Relaxed surfaces of Ni20Ta4TePo3Se4 (Amm2)

Miller indices refer to the conventional cell with roughly a = 10.4 Å, b = 5.2 Å, c = 18.9 Å. A slab's termination, or an adsorbate's site, needn't be the most stable one. Unless it was free, the lattice is the bulk crystal's, which may come from another functional.

A (001) slab (40 Ni, 6 Po, 8 Se, 8 Ta and 2 Te atoms), relaxed in r2SCAN+rVV10 with the first 24 atoms held:
64
Lattice="5.2036 0 0 0 10.4195 0 0 0 31.5027" pbc="T T F"
Ni 1.293 1.318 12.782
Ni 3.91 1.318 12.782
Ni 1.29 3.896 12.772
Ni 3.914 3.896 12.772
Ni 1.29 6.523 12.772
Ni 3.914 6.523 12.772
Ni 1.293 9.101 12.782
Ni 3.91 9.101 12.782
Se 0 2.616 14.241
Se 0 7.803 14.241
Te 2.602 0 14.491
Po 2.602 5.21 14.622
Po 2.602 2.582 16.881
Po 2.602 7.838 16.881
Se 0 0 17.268
Se 0 5.21 17.264
Ni 1.29 1.285 18.734
Ni 3.914 1.285 18.734
Ni 1.293 3.918 18.723
Ni 3.91 3.918 18.723
Ni 1.293 6.502 18.723
Ni 3.91 6.502 18.723
Ni 1.29 9.134 18.734
Ni 3.914 9.134 18.734
Po 0 2.6 7.458
Po 0 7.82 7.458
Se 2.602 0 7.855
Se 2.602 5.21 7.854
Ni 1.307 1.293 9.3
Ni 3.897 1.293 9.3
Ni 1.307 3.913 9.296
Ni 3.896 3.913 9.296
Ni 1.307 6.507 9.296
Ni 3.896 6.507 9.296
Ni 1.307 9.126 9.3
Ni 3.897 9.126 9.3
Ta 0 0 11.042
Ni 0 2.602 11.005
Ta 2.602 2.605 11.036
Ta 0 5.21 11.034
Ni 0 7.817 11.005
Ta 2.602 7.814 11.036
Ni 2.602 0 11.073
Ni 2.602 5.21 11.07
Ni 2.602 2.605 20.429
Ni 2.602 7.815 20.429
Ni 0 0 20.503
Ta 2.602 0 20.473
Ta 0 2.607 20.465
Ni 0 5.21 20.497
Ta 2.602 5.21 20.462
Ta 0 7.812 20.465
Ni 1.308 1.312 22.211
Ni 3.895 1.312 22.211
Ni 1.31 3.899 22.204
Ni 3.894 3.899 22.204
Ni 1.31 6.52 22.204
Ni 3.894 6.52 22.204
Ni 1.308 9.107 22.211
Ni 3.895 9.107 22.211
Se 2.602 2.612 23.656
Se 2.602 7.807 23.656
Te 0 0 23.909
Po 0 5.21 24.039
